Relaxed crystal structures

Sc6In2O (Fm-3m), relaxed in r2SCAN:
{"group": "Fm-3m", "cell": {"a": 8.981}, "sites": [["Sc", "24e", 0.2504, 0, 0], ["In", "8c", 0.25, 0.25, 0.25], ["O", "4a", 0, 0, 0]]}

Zr6Al2O (Fm-3m), relaxed in r2SCAN:
{"group": "Fm-3m", "cell": {"a": 8.847}, "sites": [["Zr", "24e", 0.2562, 0, 0], ["Al", "8c", 0.25, 0.25, 0.25], ["O", "4a", 0, 0, 0]]}

Zr6Hg2O (Fm-3m), relaxed in r2SCAN:
{"group": "Fm-3m", "cell": {"a": 8.929}, "sites": [["Zr", "24e", 0.2556, 0, 0], ["Hg", "8c", 0.25, 0.25, 0.25], ["O", "4a", 0, 0, 0]]}

Sc6Al2O (Fm-3m), relaxed in BEEF-vdW:
{"group": "Fm-3m", "cell": {"a": 8.839}, "sites": [["Sc", "24e", 0.249, 0, 0], ["Al", "8c", 0.25, 0.25, 0.25], ["O", "4a", 0, 0, 0]]}

Th6In2O (Fm-3m), relaxed in r2SCAN:
{"group": "Fm-3m", "cell": {"a": 10.007}, "sites": [["Th", "24e", 0.2518, 0, 0], ["In", "8c", 0.25, 0.25, 0.25], ["O", "4a", 0, 0, 0]]}

Th8O (Fm-3m), relaxed in r2SCAN:
{"group": "Fm-3m", "cell": {"a": 10.192}, "sites": [["Th", "24e", 0.2488, 0, 0], ["Th", "8c", 0.25, 0.25, 0.25], ["O", "4a", 0, 0, 0]]}

Sc6In2N (Fm-3m), relaxed in r2SCAN:
{"group": "Fm-3m", "cell": {"a": 9.006}, "sites": [["Sc", "24e", 0.2448, 0, 0], ["In", "8c", 0.25, 0.25, 0.25], ["N", "4a", 0, 0, 0]]}

Ti6Ga2N (Fm-3m), relaxed in r2SCAN:
{"group": "Fm-3m", "cell": {"a": 8.108}, "sites": [["Ti", "24e", 0.2559, 0, 0], ["Ga", "8c", 0.25, 0.25, 0.25], ["N", "4a", 0, 0, 0]]}

Zr6Sn2O (Fm-3m), relaxed in r2SCAN:
{"group": "Fm-3m", "cell": {"a": 8.978}, "sites": [["Zr", "24e", 0.2543, 0, 0], ["Sn", "8c", 0.25, 0.25, 0.25], ["O", "4a", 0, 0, 0]]}

Hf6Al2O (Fm-3m), relaxed in r2SCAN:
{"group": "Fm-3m", "cell": {"a": 8.722}, "sites": [["Hf", "24e", 0.2583, 0, 0], ["Al", "8c", 0.25, 0.25, 0.25], ["O", "4a", 0, 0, 0]]}

Sc6Tl2O (Fm-3m), relaxed in r2SCAN:
{"group": "Fm-3m", "cell": {"a": 8.973}, "sites": [["Sc", "24e", 0.2512, 0, 0], ["Tl", "8c", 0.25, 0.25, 0.25], ["O", "4a", 0, 0, 0]]}
